Relaxed surfaces of NiGeSe (Pca21)

Miller indices refer to the conventional cell with roughly a = 5.8 Å, b = 5.8 Å, c = 5.8 Å. A slab's termination, or an adsorbate's site, needn't be the most stable one. Unless it was free, the lattice is the bulk crystal's, which may come from another functional.

A (010) slab (8 Ge, 8 Ni and 8 Se atoms), relaxed in RPBE:
24
Lattice="5.8777 0 0 0 5.8938 0 0 0 24.2611" pbc="T T F"
Se 4.906 0.751 7.014
Se 1.967 2.196 7.014
Ni 2.822 0.079 7.843
Ni 5.761 2.868 7.843
Ge 3.536 3.692 8.361
Ge 0.597 5.148 8.361
Ge 3.865 0.778 9.921
Ge 0.926 2.169 9.921
Ni 3.062 2.968 10.655
Ni 0.123 5.872 10.655
Se 5.286 3.663 11.32
Se 2.347 5.178 11.32
Se 5.286 0.716 12.941
Se 2.347 2.231 12.941
Ni 3.062 0.021 13.606
Ni 0.123 2.926 13.606
Ge 3.865 3.724 14.34
Ge 0.926 5.116 14.34
Ge 3.536 0.745 15.9
Ge 0.597 2.202 15.9
Ni 2.822 3.026 16.418
Ni 5.761 5.814 16.418
Se 4.906 3.697 17.248
Se 1.967 5.143 17.248

A (010) slab with C added as an adsorbate (1 C, 16 Ge, 16 Ni and 16 Se atoms), relaxed in RPBE with the first 24 atoms held:
49
Lattice="5.8777 5.8938 0 -5.8777 5.8938 0 0 0 24.2611" pbc="T T F"
Se 1.967 2.196 5.764
Se -0.972 6.644 5.764
Se 4.906 6.644 5.764
Se 1.967 8.09 5.764
Ni -0.117 2.868 6.593
Ni -3.056 5.973 6.593
Ni 2.822 5.973 6.593
Ni -0.117 8.761 6.593
Ge -2.342 3.692 7.111
Ge 3.536 3.692 7.111
Ge 0.597 5.148 7.111
Ge 0.597 11.042 7.111
Ge 0.926 2.169 8.671
Ge -2.013 6.671 8.671
Ge 3.865 6.671 8.671
Ge 0.926 8.063 8.671
Ni -2.816 2.968 9.405
Ni -5.755 5.872 9.405
Ni 0.123 5.872 9.405
Ni -2.816 8.862 9.405
Se -0.592 3.663 10.07
Se -3.531 5.178 10.07
Se 2.347 5.178 10.07
Se -0.592 9.557 10.07
Se -0.617 0.715 11.694
Se -0.595 6.625 11.665
Se -3.521 8.124 11.694
Se 2.328 8.144 11.675
Ni 0.131 2.907 12.349
Ni -2.813 5.897 12.323
Ni 3.014 5.932 12.329
Ni 0.102 8.85 12.376
Ge -2.004 3.746 13.039
Ge 0.885 5.103 13.026
Ge -5.003 5.159 13.096
Ge -2.02 9.668 13.152
Ge 0.766 2.143 14.614
Ge -2.182 6.546 14.626
Ge 3.155 6.819 14.557
Ge 0.591 8.07 14.636
C -5.455 5.975 14.901
Ni -3.078 3.172 15.142
Ni 0.092 5.716 15.194
Ni 4.572 5.151 15.336
Ni -2.887 8.813 15.262
Se -0.897 3.635 15.968
Se -3.943 5.291 16.033
Se 2.196 4.974 16.208
Se -0.86 8.959 16.459

A (010) slab with C added as an adsorbate (1 C, 16 Ge, 16 Ni and 16 Se atoms), relaxed in RPBE with the first 24 atoms held:
49
Lattice="5.8777 5.8938 0 -5.8777 5.8938 0 0 0 24.2611" pbc="T T F"
Se 1.967 2.196 5.764
Se -0.972 6.644 5.764
Se 4.906 6.644 5.764
Se 1.967 8.09 5.764
Ni -0.117 2.868 6.593
Ni -3.056 5.973 6.593
Ni 2.822 5.973 6.593
Ni -0.117 8.761 6.593
Ge -2.342 3.692 7.111
Ge 3.536 3.692 7.111
Ge 0.597 5.148 7.111
Ge 0.597 11.042 7.111
Ge 0.926 2.169 8.671
Ge -2.013 6.671 8.671
Ge 3.865 6.671 8.671
Ge 0.926 8.063 8.671
Ni -2.816 2.968 9.405
Ni -5.755 5.872 9.405
Ni 0.123 5.872 9.405
Ni -2.816 8.862 9.405
Se -0.592 3.663 10.07
Se -3.531 5.178 10.07
Se 2.347 5.178 10.07
Se -0.592 9.557 10.07
Se -3.55 8.117 11.618
Se -0.611 0.718 11.697
Se -0.591 6.628 11.677
Se 2.327 8.12 11.697
Ni 0.122 2.945 12.324
Ni -2.792 5.892 12.337
Ni 3.048 5.89 12.388
Ni 0.109 8.857 12.381
Ge -2.03 3.698 13.089
Ge -4.944 5.147 13.069
Ge 0.867 5.137 13.094
Ge -2.097 9.526 13.099
Ge 0.848 2.232 14.566
Ge -2.121 6.622 14.608
Ge 3.8 6.701 14.614
Ge 0.748 8.275 14.704
C -2.963 8.476 14.695
Ni -5.722 5.856 15.244
Ni -2.778 3.066 15.262
Ni 0.133 5.947 15.289
Ni 3.127 4.275 15.484
Se -0.57 3.742 16.055
Se -3.605 5.195 16.105
Se -0.665 9.78 16.326
Se 2.144 6.195 16.546

A (010) slab (16 Ge, 16 Ni and 16 Se atoms), relaxed in RPBE with the first 24 atoms held:
48
Lattice="5.8777 5.8938 0 -5.8777 5.8938 0 0 0 24.2611" pbc="T T F"
Se 1.967 2.196 5.764
Se -0.972 6.644 5.764
Se 4.906 6.644 5.764
Se 1.967 8.09 5.764
Ni -0.117 2.868 6.593
Ni -3.056 5.973 6.593
Ni 2.822 5.973 6.593
Ni -0.117 8.761 6.593
Ge -2.342 3.692 7.111
Ge 3.536 3.692 7.111
Ge 0.597 5.148 7.111
Ge 0.597 11.042 7.111
Ge 0.926 2.169 8.671
Ge -2.013 6.671 8.671
Ge 3.865 6.671 8.671
Ge 0.926 8.063 8.671
Ni -2.816 2.968 9.405
Ni -5.755 5.872 9.405
Ni 0.123 5.872 9.405
Ni -2.816 8.862 9.405
Se -0.592 3.663 10.07
Se -3.531 5.178 10.07
Se 2.347 5.178 10.07
Se -0.592 9.557 10.07
Se -0.604 6.643 11.625
Se -3.537 8.134 11.673
Se 2.321 8.137 11.661
Se -0.61 0.716 11.752
Ni 0.109 2.947 12.339
Ni -2.793 5.903 12.321
Ni 3.015 5.912 12.331
Ni 0.085 8.85 12.395
Ge -2.047 3.727 13.041
Ge 0.863 5.147 12.993
Ge -4.92 5.103 13.052
Ge -2.062 9.648 13.172
Ge -1.918 6.772 14.409
Ge 0.741 2.545 14.631
Ge 3.027 6.642 14.595
Ge 0.655 8.156 14.663
Ni -2.966 3.014 15.127
Ni 0.159 5.789 15.194
Ni -2.869 8.79 15.313
Se -5.328 5.977 15.381
Ni 4.334 5.086 15.72
Se -0.999 3.812 16.051
Se 2.101 4.823 16.413
Se -0.833 8.859 16.573

A (010) slab with CH3 added as an adsorbate (1 C, 16 Ge, 3 H, 16 Ni and 16 Se atoms), relaxed in RPBE with the first 24 atoms held:
52
Lattice="5.8777 5.8938 0 -5.8777 5.8938 0 0 0 24.2611" pbc="T T F"
Se 1.967 2.196 5.764
Se -0.972 6.644 5.764
Se 4.906 6.644 5.764
Se 1.967 8.09 5.764
Ni -0.117 2.868 6.593
Ni -3.056 5.973 6.593
Ni 2.822 5.973 6.593
Ni -0.117 8.761 6.593
Ge -2.342 3.692 7.111
Ge 3.536 3.692 7.111
Ge 0.597 5.148 7.111
Ge 0.597 11.042 7.111
Ge 0.926 2.169 8.671
Ge -2.013 6.671 8.671
Ge 3.865 6.671 8.671
Ge 0.926 8.063 8.671
Ni -2.816 2.968 9.405
Ni -5.755 5.872 9.405
Ni 0.123 5.872 9.405
Ni -2.816 8.862 9.405
Se -0.592 3.663 10.07
Se -3.531 5.178 10.07
Se 2.347 5.178 10.07
Se -0.592 9.557 10.07
Se -0.601 0.713 11.692
Se -0.599 6.63 11.653
Se -3.531 8.13 11.677
Se 2.343 8.113 11.674
Ni -2.808 5.916 12.342
Ni 0.128 2.924 12.35
Ni 3.061 5.907 12.404
Ni 0.139 8.828 12.358
Ge -2.023 3.723 13.041
Ge 0.862 5.129 13.02
Ge -4.947 5.123 13.07
Ge -2.007 9.601 13.085
Ge 0.731 2.226 14.639
Ge -2.234 6.607 14.609
Ge 3.76 6.745 14.61
Ge 0.725 8.129 14.635
Ni 2.975 2.984 15.221
Ni -2.921 3.062 15.19
Ni -0.018 5.84 15.203
Ni 0.024 11.722 15.201
Se -0.828 3.713 16.048
Se -3.771 5.164 16.044
Se 2.132 5.175 15.954
Se -0.813 9.572 16.059
C 2.243 5.408 17.937
H 3.272 5.19 18.239
H 1.968 6.442 18.166
H 1.537 4.704 18.385
